Relaxed structures from a DFT study of one CO2 molecule in organosilicate glass (SiCOH) with CH2 as a quarter of its bridges (modelled as Si32C16O48H32)

They can include metastable forms, forms that only their symmetry keeps from distorting, and reference structures, such as a clean host or a free molecule. Many lattices were held, and may come from another functional. Learned potentials proposed many of the starting structures, and made any amorphous part.

A cell of the film with one added CO2 (17 C, 32 H, 50 O and 32 Si atoms), relaxed in r2SCAN+rVV10:
131
Lattice="11.7516 0.0653 0.281 0.067 12.158 -0.0849 0.2799 -0.0834 11.991" pbc="T T T"
O 7.246 6.018 0.13
H 5.179 3.313 0.155
H 4.811 8.008 0.152
C 4.541 11.673 0.182
H 5.124 0.394 0.361
Si 2.804 6.607 0.537
O 1.964 0.645 0.636
C 4.58 7.088 0.706
Si 8.147 7.224 0.75
C 5.268 4.087 0.931
O 7.254 10.422 0.908
Si 1.694 2.179 1.074
O 0.152 10.88 1.139
O 1.728 7.673 1.161
O 2.687 5.234 1.432
O 9.425 6.622 1.548
H 6.12 3.802 1.563
Si 10.298 11.153 1.57
H 9.397 1.308 1.811
H 4.766 7.29 1.765
O 7.173 7.979 1.834
O 0.302 2.238 1.857
Si 4.218 11.017 1.887
O 2.931 2.699 1.983
Si 3.736 4.116 1.977
O 2.686 10.526 2.009
Si 6.737 9.509 2.146
O 5.147 9.715 2.256
O 9.764 9.864 2.446
Si 1.138 10.727 2.447
C 9.827 0.591 2.522
Si 1.145 7.781 2.677
O 4.561 12.145 3.004
Si 10.034 6.506 3.062
O 11.615 6.869 3.082
O 0.705 9.284 3.087
H 9.056 0.388 3.278
Si 11.323 1.398 3.314
O 4.162 4.438 3.519
O 9.852 4.949 3.52
O 7.441 9.884 3.563
C 0.75 0 3.651
O 2.356 7.372 3.67
Si 9.009 9.444 3.823
H 1.695 0.485 3.929
C 9.127 7.639 4.211
H 8.099 7.26 4.3
H 0.41 11.779 4.515
Si 4.609 0.488 4.618
O 4.185 2.058 4.641
H 0.402 2.776 4.642
C 11.098 2.571 4.741
H 4.965 6.796 4.713
Si 4.706 3.568 4.771
O 6.335 3.578 4.811
H 7.052 0.739 4.907
Si 10.14 4.138 4.907
O 9.551 10.34 5.065
Si 2.608 7.086 5.241
H 9.606 7.509 5.191
H 6.533 11.32 5.34
C 6.241 0.237 5.45
O 3.547 11.892 5.456
H 10.809 1.973 5.618
O 1.795 5.712 5.564
C 4.4 6.989 5.637
O 8.758 3.785 5.673
O 10.935 5.216 5.856
H 4.722 7.967 6.016
Si 7.224 3.816 6.187
O 4.241 4.232 6.174
O 1.966 8.253 6.191
H 7.177 6.284 6.408
Si 0.523 5.292 6.475
O 11.165 8.908 6.614
Si 10.114 10.139 6.571
Si 4.846 5.63 6.814
C 6.704 5.445 6.936
O 10.912 11.512 6.944
Si 3.16 0.291 7.038
O 2.032 1.454 6.953
O 0.875 3.829 7.052
Si 6.149 0.851 7.218
Si 0.685 8.285 7.19
H 7.886 9.392 7.306
C 6.95 2.504 7.487
O 4.553 0.893 7.622
Si 0.968 2.394 7.721
C 0.302 6.578 7.784
C 8.763 9.827 7.803
H 7.945 2.291 7.908
O 2.665 11.24 7.853
O 11.245 1.768 7.993
H 7.038 5.488 7.981
O 6.919 11.955 8.181
H 6.385 2.97 8.309
O 4.114 5.83 8.259
Si 10.867 0.249 8.389
O 1.002 9.283 8.437
H 11.052 6.592 8.509
H 9.146 9.052 8.481
H 1.013 6.341 8.587
Si 8.224 11.272 8.835
Si 1.581 10.72 8.949
O 9.384 0.198 9.03
O 0.316 11.756 9.024
O 1.384 2.572 9.261
O 3.703 3.707 9.818
Si 4.02 5.307 9.793
Si 2.623 2.604 10.277
H 2.594 7.23 10.272
O 3.343 1.152 10.367
O 7.889 10.791 10.352
O 5.499 5.484 10.467
H 8.39 7.991 10.491
H 3.181 9.807 10.465
H 1.745 5.73 10.635
C 2.405 10.579 10.582
C 2.714 6.236 10.729
O 11.131 5.048 10.962
H 9.999 8.188 11.183
H 1.691 10.193 11.321
C 8.928 8.316 11.392
Si 3.232 12.061 11.351
C 10.693 4.078 11.451
H 5.381 10.865 11.574
O 1.954 2.993 11.707
Si 8.58 10.126 11.663
O 10.24 3.113 11.925
Si 5.919 5.615 12.056
O 9.935 10.933 12.067

A cell of the film with one added CO2 (17 C, 32 H, 50 O and 32 Si atoms), relaxed in r2SCAN+rVV10:
131
Lattice="11.7516 0.0653 0.281 0.067 12.158 -0.0849 0.2799 -0.0834 11.991" pbc="T T T"
Si 5.637 5.683 0.097
H 5.152 3.308 0.172
O 7.246 5.996 0.172
H 4.818 7.996 0.162
C 4.561 11.671 0.177
H 5.149 0.39 0.348
Si 2.807 6.601 0.55
O 1.988 0.648 0.625
C 4.582 7.082 0.722
Si 8.145 7.222 0.76
O 7.265 10.424 0.91
C 5.244 4.073 0.955
Si 1.698 2.18 1.059
O 0.164 10.877 1.131
O 1.733 7.678 1.159
O 2.677 5.24 1.459
O 9.44 6.649 1.546
H 6.096 3.773 1.581
Si 10.308 11.137 1.563
H 9.377 1.285 1.804
O 0.277 2.222 1.795
H 4.763 7.291 1.781
O 7.174 7.983 1.842
Si 4.232 11.026 1.885
O 2.893 2.705 2.022
Si 3.714 4.113 2.004
O 2.7 10.531 2.001
Si 6.747 9.516 2.152
O 5.158 9.726 2.264
O 9.78 9.853 2.447
Si 1.152 10.733 2.439
C 9.826 0.575 2.512
Si 1.155 7.79 2.679
O 4.569 12.16 2.998
Si 10.044 6.515 3.061
O 11.623 6.881 3.09
O 0.721 9.295 3.087
H 9.064 0.367 3.275
Si 11.325 1.4 3.283
O 4.149 4.439 3.542
O 9.855 4.958 3.512
C 0.762 0.015 3.63
O 7.457 9.892 3.565
O 2.368 7.38 3.67
Si 9.021 9.443 3.827
H 1.706 0.509 3.899
C 9.131 7.639 4.215
H 8.103 7.26 4.296
H 0.427 11.803 4.5
Si 4.618 0.49 4.617
H 0.42 2.794 4.591
O 4.189 2.058 4.658
C 11.115 2.581 4.709
H 4.975 6.79 4.717
Si 4.707 3.569 4.788
O 6.336 3.581 4.812
H 7.062 0.75 4.901
Si 10.149 4.14 4.894
O 9.568 10.339 5.066
Si 2.618 7.083 5.24
H 9.606 7.504 5.196
H 6.552 11.327 5.332
C 6.255 0.242 5.444
O 3.563 11.88 5.452
H 10.849 1.98 5.591
O 1.802 5.709 5.554
C 4.409 6.987 5.639
O 8.768 3.774 5.657
O 10.942 5.213 5.849
H 4.73 7.968 6.013
Si 7.237 3.82 6.181
O 4.254 4.233 6.196
O 1.975 8.246 6.195
H 7.191 6.285 6.381
Si 0.531 5.284 6.466
O 11.174 8.9 6.619
Si 10.128 10.136 6.574
Si 4.866 5.635 6.821
O 2.041 1.439 6.944
C 6.725 5.452 6.924
O 10.93 11.507 6.945
Si 3.173 0.281 7.033
O 0.889 3.818 7.032
Si 6.16 0.852 7.213
Si 0.695 8.276 7.193
H 7.898 9.397 7.308
C 6.966 2.506 7.482
O 4.565 0.888 7.617
Si 0.987 2.39 7.714
C 0.316 6.565 7.783
C 8.776 9.829 7.805
O 2.68 11.228 7.849
H 7.966 2.277 7.886
O 11.263 1.764 7.997
H 7.079 5.509 7.961
O 6.937 11.96 8.175
H 6.411 2.966 8.315
O 4.152 5.844 8.276
Si 10.886 0.244 8.389
O 1.014 9.273 8.441
H 11.069 6.57 8.513
H 9.155 9.052 8.484
H 1.04 6.328 8.575
Si 8.238 11.277 8.835
Si 1.598 10.711 8.948
O 9.403 0.198 9.031
O 0.334 11.749 9.024
O 1.421 2.576 9.247
O 9.207 4.746 9.641
O 3.748 3.694 9.797
Si 4.051 5.296 9.801
O 3.367 1.136 10.348
Si 2.662 2.596 10.261
C 8.671 3.923 10.277
H 2.587 7.194 10.274
O 7.898 10.797 10.351
O 5.524 5.474 10.491
H 8.323 7.983 10.498
H 3.201 9.8 10.462
H 1.771 5.677 10.65
C 2.425 10.572 10.579
C 2.729 6.207 10.74
O 8.139 3.091 10.901
H 9.955 8.161 11.133
H 1.713 10.186 11.32
Si 3.254 12.057 11.342
C 8.894 8.303 11.38
H 5.397 10.855 11.574
O 2.019 2.996 11.697
Si 8.58 10.119 11.658
O 9.948 10.905 12.06

A cell of the film with one added CO2 (17 C, 32 H, 50 O and 32 Si atoms), relaxed in r2SCAN+rVV10:
131
Lattice="11.7516 0.0653 0.281 0.067 12.158 -0.0849 0.2799 -0.0834 11.991" pbc="T T T"
H 5.142 3.317 0.134
O 7.225 6.01 0.141
H 4.787 8.009 0.142
C 4.539 11.655 0.162
H 5.131 0.371 0.333
Si 2.783 6.604 0.524
O 1.963 0.64 0.607
C 4.557 7.09 0.698
Si 8.13 7.223 0.739
C 5.237 4.086 0.915
O 7.243 10.424 0.892
Si 1.68 2.173 1.037
O 1.709 7.676 1.142
O 0.145 10.878 1.111
O 2.661 5.235 1.423
H 6.088 3.792 1.544
O 9.419 6.644 1.533
Si 10.291 11.147 1.54
H 9.385 1.299 1.764
O 0.275 2.235 1.799
H 4.737 7.296 1.758
O 7.16 7.983 1.824
Si 4.212 11.014 1.87
O 2.9 2.698 1.967
Si 3.707 4.114 1.965
O 2.679 10.526 1.991
Si 6.729 9.514 2.134
O 5.14 9.717 2.251
O 9.76 9.866 2.429
Si 1.129 10.731 2.422
C 9.813 0.589 2.484
Si 1.131 7.787 2.661
Si 10.022 6.515 3.046
O 4.556 12.154 2.975
O 11.604 6.874 3.075
O 0.694 9.292 3.068
H 9.038 0.389 3.237
Si 11.307 1.402 3.271
O 4.136 4.431 3.506
O 9.831 4.959 3.502
O 7.438 9.895 3.547
C 0.739 0.011 3.615
O 2.346 7.381 3.65
Si 9.005 9.452 3.807
H 1.683 0.501 3.89
C 9.117 7.648 4.199
H 8.089 7.272 4.287
H 0.399 11.798 4.483
Si 4.6 0.484 4.593
O 4.169 2.052 4.629
H 0.392 2.792 4.588
C 11.088 2.578 4.7
H 4.949 6.791 4.697
Si 4.686 3.564 4.757
O 6.315 3.579 4.79
H 7.044 0.742 4.891
Si 10.122 4.139 4.883
O 9.55 10.351 5.047
Si 2.593 7.086 5.222
H 9.597 7.516 5.179
H 6.526 11.321 5.319
C 6.232 0.237 5.429
O 3.543 11.872 5.424
O 1.775 5.713 5.536
H 10.816 1.975 5.578
O 8.741 3.774 5.648
C 4.384 6.985 5.62
O 10.916 5.209 5.841
H 4.707 7.964 5.997
Si 7.207 3.814 6.165
O 4.225 4.229 6.162
O 1.951 8.25 6.175
H 7.162 6.283 6.384
Si 0.508 5.288 6.453
O 11.151 8.911 6.601
Si 10.105 10.148 6.556
Si 4.832 5.628 6.798
O 2.009 1.436 6.889
C 6.692 5.444 6.914
O 10.904 11.519 6.933
Si 3.142 0.279 7
O 0.871 3.824 7.024
Si 6.129 0.85 7.196
Si 0.67 8.282 7.175
H 7.873 9.403 7.28
C 6.926 2.505 7.467
O 4.53 0.889 7.591
Si 0.972 2.384 7.681
C 0.289 6.571 7.765
C 8.749 9.836 7.782
O 2.643 11.237 7.824
H 7.92 2.293 7.893
O 11.241 1.773 7.993
H 7.03 5.488 7.957
O 4.105 5.832 8.246
O 6.9 11.959 8.164
H 6.357 2.974 8.284
Si 10.855 0.253 8.382
O 0.99 9.276 8.424
H 11.042 6.581 8.494
H 9.127 9.058 8.46
H 1.005 6.334 8.564
Si 8.208 11.278 8.817
Si 1.568 10.717 8.93
O 9.367 0.205 9.01
O 0.302 11.751 9.013
O 1.43 2.547 9.21
O 3.73 3.699 9.799
Si 4.016 5.306 9.779
Si 2.653 2.589 10.244
O 3.373 1.139 10.348
H 2.553 7.203 10.252
O 7.873 10.795 10.333
H 3.179 9.802 10.43
O 5.489 5.503 10.459
H 8.329 7.986 10.478
H 1.732 5.688 10.63
C 2.404 10.574 10.555
O 11.026 4.538 10.729
C 2.693 6.215 10.716
C 10.816 3.431 11.043
H 9.954 8.174 11.133
O 10.583 2.327 11.348
H 1.694 10.185 11.298
Si 3.237 12.051 11.328
C 8.889 8.309 11.367
Si 8.562 10.122 11.641
H 5.372 10.838 11.558
O 1.965 2.981 11.665
O 9.927 10.913 12.04
Si 5.898 5.619 12.052

A cell of the film with one added CO2 (17 C, 32 H, 50 O and 32 Si atoms), relaxed in r2SCAN+rVV10:
131
Lattice="11.7516 0.0653 0.281 0.067 12.158 -0.0849 0.2799 -0.0834 11.991" pbc="T T T"
H 5.157 3.332 0.135
O 7.224 6.044 0.129
H 4.787 8.025 0.139
C 4.534 11.676 0.159
H 5.132 0.389 0.325
Si 2.784 6.617 0.524
O 1.958 0.657 0.61
C 4.556 7.106 0.695
Si 8.129 7.247 0.745
C 5.239 4.101 0.917
O 7.228 10.445 0.904
Si 1.671 2.191 1.037
O 1.704 7.689 1.136
O 0.128 10.905 1.133
O 2.663 5.254 1.432
H 6.09 3.81 1.547
O 9.415 6.655 1.535
Si 10.276 11.168 1.58
O 0.263 2.234 1.8
H 4.736 7.312 1.755
O 7.155 8 1.829
Si 4.207 11.034 1.867
H 9.258 1.291 1.96
O 2.885 2.717 1.979
Si 3.706 4.125 1.966
O 2.674 10.543 1.984
Si 6.717 9.528 2.143
O 5.128 9.732 2.254
O 9.746 9.861 2.431
Si 1.13 10.748 2.43
C 9.806 0.577 2.588
Si 1.132 7.801 2.657
Si 10.022 6.521 3.046
O 4.485 0.009 3.063
O 11.601 6.892 3.076
O 0.695 9.306 3.069
Si 11.325 1.418 3.297
H 9.126 0.315 3.411
O 4.142 4.442 3.507
O 9.839 4.963 3.499
C 0.758 0.025 3.632
O 2.352 7.395 3.641
O 7.428 9.9 3.557
Si 8.992 9.444 3.813
H 1.707 0.511 3.895
C 9.105 7.641 4.2
H 8.078 7.259 4.278
H 0.425 11.813 4.503
Si 4.606 0.496 4.596
O 4.172 2.063 4.634
H 0.417 2.834 4.587
C 11.115 2.605 4.713
H 4.96 6.793 4.695
Si 4.691 3.574 4.758
O 6.321 3.588 4.794
H 7.049 0.763 4.881
Si 10.131 4.154 4.886
O 9.546 10.335 5.054
Si 2.602 7.092 5.21
H 9.578 7.508 5.183
H 6.541 11.338 5.311
C 6.243 0.253 5.423
O 3.556 11.881 5.433
O 1.783 5.719 5.518
H 10.858 2.01 5.601
O 8.749 3.786 5.647
C 4.391 6.992 5.614
O 10.917 5.234 5.841
H 4.713 7.972 5.988
Si 7.215 3.825 6.166
O 4.23 4.239 6.163
O 1.959 8.254 6.165
Si 0.521 5.29 6.439
H 7.166 6.294 6.388
O 11.157 8.901 6.611
Si 10.11 10.137 6.56
Si 4.837 5.638 6.799
O 2.028 1.436 6.915
C 6.696 5.454 6.916
O 10.907 11.512 6.923
Si 3.163 0.282 7.014
O 0.875 3.818 6.99
Si 6.148 0.86 7.194
Si 0.687 8.28 7.173
H 7.883 9.393 7.304
C 6.943 2.514 7.468
O 4.552 0.891 7.599
Si 0.979 2.394 7.683
C 0.319 6.565 7.764
C 8.762 9.831 7.796
O 2.674 11.228 7.832
H 7.94 2.302 7.887
O 11.255 1.766 7.972
H 7.033 5.497 7.961
O 4.107 5.842 8.246
O 6.928 11.965 8.152
H 6.378 2.978 8.292
Si 10.878 0.249 8.366
O 1.012 9.27 8.423
H 1.052 6.33 8.548
H 11.076 6.575 8.504
H 9.146 9.059 8.477
Si 8.223 11.281 8.819
Si 1.589 10.712 8.93
O 9.393 0.2 9.015
O 0.322 11.744 8.995
O 1.423 2.599 9.207
O 3.735 3.706 9.801
Si 4.02 5.311 9.78
Si 2.64 2.609 10.245
H 2.548 7.206 10.25
O 3.342 1.147 10.334
O 7.884 10.813 10.339
O 5.491 5.516 10.457
H 8.391 8.029 10.485
H 3.167 9.8 10.472
H 1.739 5.686 10.635
C 2.398 10.58 10.569
C 2.695 6.22 10.717
O 10.623 1.865 11.247
H 9.991 8.229 11.198
H 1.671 10.21 11.304
Si 3.227 12.068 11.328
C 9.46 1.814 11.354
C 8.917 8.349 11.395
O 8.297 1.781 11.478
H 5.361 10.855 11.554
O 1.978 3.004 11.674
Si 8.558 10.158 11.663
Si 5.899 5.635 12.05
O 9.9 10.99 12.077

A cell of the film with one added CO2 (17 C, 32 H, 50 O and 32 Si atoms), relaxed in r2SCAN+rVV10:
131
Lattice="11.7516 0.0653 0.281 0.067 12.158 -0.0849 0.2799 -0.0834 11.991" pbc="T T T"
Si 5.623 5.775 0.115
H 5.122 3.39 0.17
O 7.23 6.086 0.179
C 4.532 11.706 0.165
H 5.145 0.408 0.311
H 4.8 8.088 0.261
Si 2.792 6.673 0.576
O 1.993 0.73 0.663
C 4.565 7.151 0.777
Si 8.15 7.288 0.775
O 7.253 10.484 0.874
C 5.23 4.152 0.955
Si 1.691 2.261 1.082
O 0.15 10.958 1.141
O 1.71 7.745 1.181
O 2.662 5.312 1.488
H 6.083 3.844 1.575
O 9.434 6.705 1.574
Si 10.294 11.213 1.56
H 9.356 1.355 1.838
O 0.263 2.299 1.805
H 4.733 7.315 1.847
O 7.18 8.062 1.849
Si 4.212 11.081 1.88
O 2.883 2.785 2.048
Si 3.708 4.189 2.022
O 2.685 10.57 1.997
Si 6.75 9.596 2.14
O 5.163 9.803 2.269
O 9.768 9.904 2.408
Si 1.143 10.801 2.443
C 9.817 0.64 2.533
Si 1.142 7.865 2.703
O 4.456 0.066 3.077
Si 10.037 6.581 3.087
O 11.618 6.947 3.128
O 0.694 9.371 3.097
H 9.067 0.424 3.307
Si 11.323 1.467 3.293
O 9.848 5.026 3.541
O 7.468 9.989 3.546
C 0.777 0.092 3.626
O 4.158 4.5 3.559
O 2.368 7.48 3.69
Si 9.028 9.52 3.806
H 1.724 0.597 3.857
C 9.123 7.722 4.226
H 8.092 7.35 4.309
H 0.475 11.894 4.514
Si 4.584 0.54 4.615
H 0.428 2.865 4.59
O 4.156 2.109 4.667
C 11.123 2.645 4.72
H 4.988 6.782 4.712
Si 4.693 3.612 4.803
O 6.322 3.599 4.828
H 7.034 0.778 4.878
Si 10.144 4.194 4.913
O 9.617 10.432 5.015
H 9.592 7.6 5.213
Si 2.639 7.148 5.25
H 6.511 11.358 5.301
C 6.226 0.276 5.425
O 1.792 5.788 5.545
O 3.537 11.932 5.463
H 10.868 2.044 5.605
C 4.433 7.012 5.633
O 8.762 3.806 5.662
O 10.931 5.262 5.88
H 4.78 7.993 5.981
Si 7.232 3.83 6.191
O 4.238 4.273 6.213
O 2.045 8.305 6.243
H 7.199 6.294 6.441
Si 0.534 5.359 6.471
Si 10.193 10.237 6.518
O 11.259 9.016 6.555
Si 4.867 5.668 6.836
O 10.96 11.627 6.893
Si 3.167 0.335 7.048
O 2.046 1.505 6.97
C 6.72 5.449 6.952
O 0.923 3.905 7.051
Si 6.16 0.868 7.201
Si 0.726 8.362 7.187
H 7.986 9.474 7.208
C 6.977 2.508 7.484
O 4.57 0.924 7.622
Si 0.997 2.472 7.728
C 8.847 9.896 7.737
C 0.302 6.656 7.771
H 7.976 2.289 7.891
O 2.682 11.287 7.875
O 11.264 1.867 7.994
H 7.055 5.482 7.996
O 6.931 11.948 8.142
H 6.422 2.97 8.316
O 4.143 5.915 8.287
Si 10.882 0.341 8.354
O 6.463 8.114 8.412
H 9.208 9.098 8.4
H 11.039 6.685 8.467
O 1.005 9.348 8.451
H 0.994 6.423 8.592
Si 8.265 11.307 8.786
O 9.391 0.27 8.981
Si 1.575 10.791 8.962
O 0.314 11.834 8.995
C 5.621 8.442 9.148
O 1.423 2.656 9.263
O 3.751 3.768 9.823
Si 4.027 5.375 9.82
O 4.785 8.779 9.891
Si 2.659 2.671 10.282
H 2.543 7.257 10.302
O 7.928 10.804 10.299
O 3.357 1.209 10.37
O 5.495 5.599 10.507
H 8.456 8.022 10.486
C 2.301 10.685 10.634
H 1.747 5.729 10.694
H 2.968 9.818 10.658
C 2.7 6.271 10.765
H 10.031 8.246 11.24
H 1.486 10.466 11.336
Si 3.154 -0.032 11.443
C 8.951 8.362 11.406
Si 8.594 10.175 11.643
H 5.332 10.864 11.562
O 2.017 3.074 11.718
O 9.937 11.004 12.052

A cell of the film with one added CO2 (17 C, 32 H, 50 O and 32 Si atoms), relaxed in r2SCAN+rVV10:
131
Lattice="11.7516 0.0653 0.281 0.067 12.158 -0.0849 0.2799 -0.0834 11.991" pbc="T T T"
H 4.769 7.996 0.132
H 5.134 3.301 0.19
O 7.199 6.002 0.156
C 4.42 11.648 0.277
H 5.01 0.36 0.483
Si 2.762 6.602 0.546
O 1.874 0.635 0.693
C 4.537 7.088 0.707
Si 8.11 7.219 0.733
O 7.2 10.418 0.841
C 5.211 4.079 0.962
Si 1.624 2.181 1.107
O 1.688 7.684 1.149
O 0.118 10.844 1.149
O 2.64 5.244 1.463
O 9.412 6.649 1.516
H 6.061 3.803 1.601
Si 10.263 11.109 1.551
H 9.334 1.257 1.792
H 4.721 7.311 1.762
O 7.145 7.993 1.813
O 0.22 2.24 1.871
O 2.855 2.707 2.023
Si 3.677 4.116 2.008
Si 4.134 10.988 1.954
Si 6.717 9.525 2.119
O 2.624 10.45 2.089
O 5.131 9.732 2.292
O 9.737 9.815 2.417
C 9.773 0.544 2.502
Si 1.072 10.692 2.482
Si 1.122 7.775 2.675
Si 10.027 6.49 3.023
O 4.384 0.006 3.096
O 11.61 6.841 3.073
O 0.625 9.253 3.116
H 9 0.331 3.254
Si 11.254 1.369 3.31
O 4.111 4.442 3.548
O 9.865 4.927 3.461
O 7.443 9.895 3.529
O 2.375 7.401 3.633
C 0.695 -0.014 3.656
Si 8.994 9.404 3.804
H 1.649 0.48 3.893
H 8.069 7.212 4.245
C 9.096 7.597 4.183
H 0.38 11.797 4.541
Si 4.593 0.507 4.604
H 7.017 0.878 4.677
O 4.154 2.068 4.662
C 10.999 2.52 4.743
H 0.303 2.664 4.712
H 5.055 6.669 4.719
Si 4.674 3.577 4.795
O 6.304 3.613 4.82
Si 10.139 4.144 4.864
O 9.565 10.273 5.055
H 6.648 11.399 5.089
Si 2.679 7.06 5.185
H 9.557 7.457 5.17
C 6.298 0.296 5.267
O 1.847 5.693 5.479
O 3.602 11.869 5.483
H 10.63 1.935 5.596
O 8.741 3.903 5.633
C 4.461 6.931 5.605
O 10.996 5.187 5.794
H 4.8 7.917 5.947
Si 7.225 3.842 6.179
O 4.222 4.209 6.215
O 2.097 8.212 6.187
Si 0.592 5.253 6.401
H 7.165 6.287 6.55
O 11.305 8.843 6.492
Si 10.234 10.055 6.516
Si 4.833 5.605 6.852
O 11.025 11.438 6.874
Si 6.327 0.812 7.05
O 0.967 3.783 6.952
C 6.682 5.418 7.014
Si 3.299 0.249 7.085
O 2.216 1.453 7.071
Si 0.787 8.24 7.138
C 7.066 2.464 7.418
H 8.134 9.145 7.447
O 4.752 0.813 7.57
Si 1.059 2.385 7.7
C 0.383 6.531 7.727
H 8.082 2.285 7.804
C 8.995 9.699 7.843
O 11.365 1.709 7.876
O 2.801 11.192 7.89
O 7.206 11.841 7.852
H 6.995 5.39 8.066
Si 10.993 0.2 8.303
H 6.496 2.848 8.276
O 4.066 5.802 8.282
H 11.129 6.555 8.444
O 1.066 9.253 8.383
H 1.093 6.283 8.527
H 9.496 9.034 8.56
Si 8.397 11.197 8.735
Si 1.668 10.67 8.934
O 9.525 0.144 8.973
O 0.432 11.738 8.958
O 1.345 2.641 9.26
O 5.166 11.193 9.524
Si 3.984 5.264 9.815
C 5.597 0.054 9.895
O 3.69 3.656 9.86
O 6.103 1.058 10.211
Si 2.562 2.59 10.304
H 2.522 7.166 10.265
O 7.942 10.803 10.257
O 3.201 1.095 10.392
O 5.458 5.466 10.488
H 8.283 7.973 10.466
H 3.107 9.732 10.628
C 2.339 10.518 10.633
H 1.703 5.657 10.673
C 2.664 6.186 10.745
H 9.918 8.156 11.098
C 8.857 8.296 11.346
H 1.536 10.174 11.297
Si 3.119 12.018 11.413
Si 8.548 10.114 11.607
O 1.912 2.983 11.736
H 5.263 10.81 11.721
O 9.913 10.89 12.044
Si 5.873 5.602 12.077

A cell of the film with one added CO2 (17 C, 32 H, 50 O and 32 Si atoms), relaxed in r2SCAN+rVV10:
131
Lattice="12.08 0.0068 0.0927 0.0092 11.5785 -0.2185 0.0942 -0.2168 11.8765" pbc="T T T"
O 8.804 7.126 0.04
O 11.398 1.351 0.062
O 8.532 0.617 0.202
O 2.394 2.03 0.399
H 10.284 3.941 0.351
H 1.26 9.55 0.405
C 6.635 5.418 0.465
Si 8.491 5.622 0.66
H 3.868 6.668 0.743
O 11.194 7.996 0.732
Si 3.265 0.815 1.031
Si 1.524 3.269 0.989
O 4.736 1.333 1.402
C 1.452 9.316 1.45
H 2.483 8.949 1.522
Si 11.402 1.454 1.683
O 7.152 2.217 1.736
Si 8.271 1.019 1.763
O 1.08 6.531 1.821
C 4.012 6.451 1.813
Si 0.261 7.956 1.815
O 0.316 2.701 1.902
O 2.419 4.212 1.905
H 6.874 10.652 1.912
Si 5.545 5.38 1.982
O 11.995 0.062 2.268
O 5.175 3.82 2.318
H 4.24 7.411 2.296
O 2.556 0.265 2.383
Si 5.657 2.277 2.382
Si 2.407 5.75 2.393
C 9.104 5.772 2.432
H 9.674 6.709 2.428
Si 1.28 10.868 2.407
C 9.796 1.772 2.487
H 9.621 2.854 2.502
C 7.613 11.173 2.542
H 9.835 4.991 2.68
H 8.415 10.446 2.737
O 6.364 5.998 3.268
H 9.899 1.465 3.538
H 10.687 8.889 3.485
C 11.583 8.258 3.587
Si 7.889 5.849 3.83
O 2.273 5.633 4.01
O 1.161 10.555 4
C 5.683 1.588 4.096
H 11.269 7.314 4.051
H 4.801 10.2 4.157
Si 6.75 0.064 4.361
H 4.66 1.393 4.444
O 8.033 4.407 4.62
O 2.11 8.186 4.594
Si 0.734 9.103 4.615
H 6.216 9.268 4.598
H 6.077 2.387 4.74
H 7.934 8.184 4.67
C 5.71 10.225 4.781
C 8.184 7.201 5.087
Si 2.212 6.681 5.211
H 9.272 7.229 5.27
O 7.956 0.358 5.469
O 3.494 3.451 5.798
O 0.892 6.467 6.136
O 3.521 6.501 6.128
H 0.535 1.806 6.25
Si 8.341 4.126 6.183
H 0.807 3.539 6.434
O 9.952 4.002 6.425
C 0.157 9.236 6.363
H 11.22 9.652 6.492
Si 5.076 10.231 6.509
O 7.663 2.716 6.611
C 4.182 3.762 6.69
Si 8.339 1.244 6.762
Si 7.48 6.906 6.794
O 4.058 8.988 6.778
O 9.945 1.448 6.936
C 0.411 2.649 6.941
O 5.886 7.14 6.934
H 0.819 9.932 6.897
O 4.256 0.044 6.991
O 7.712 5.311 7.061
Si 4.34 7.438 7.159
Si 0.257 7.57 7.171
Si 10.689 2.861 7.344
O 4.876 4.069 7.579
O 10.89 6.99 7.642
H 8.559 8.908 7.688
O 6.213 10.138 7.696
O 7.838 0.573 8.126
C 8.299 7.927 8.103
O 2.874 1.803 8.284
Si 3.85 0.538 8.495
Si 1.38 2.4 8.49
O 1.236 7.69 8.454
O 3.821 7.14 8.671
Si 6.781 11.263 8.744
Si 9.762 7.102 8.805
O 10.358 3.217 8.917
H 7.56 8.105 8.893
H 10.593 10.361 9.033
O 3.019 10.901 8.967
O 1.65 3.881 9.106
H 9.951 0.419 9.208
H 5.76 1.848 9.32
O 9.292 5.622 9.275
C 5.394 0.825 9.483
O 0.565 1.421 9.5
Si 2.441 7.419 9.486
C 10.371 11.233 9.662
O 7.612 10.532 9.943
Si 10.206 4.473 9.96
O 11.657 5.218 10.118
O 10.469 7.888 10.053
Si 1.112 4.815 10.304
O 2.052 6.138 10.412
O 2.645 8.736 10.412
Si 2.503 10.352 10.389
Si 11.914 0.362 10.577
H 5.178 0.73 10.553
O 0.946 10.766 10.598
Si 8.987 10.788 10.82
H 8.86 3.165 11.54
O 1.087 3.944 11.648
C 9.522 4.039 11.615
Si 10.032 8.012 11.613
O 3.421 10.991 11.576
H 6.423 6.045 11.708
O 9.375 9.495 11.749
H 6.519 4.295 11.756
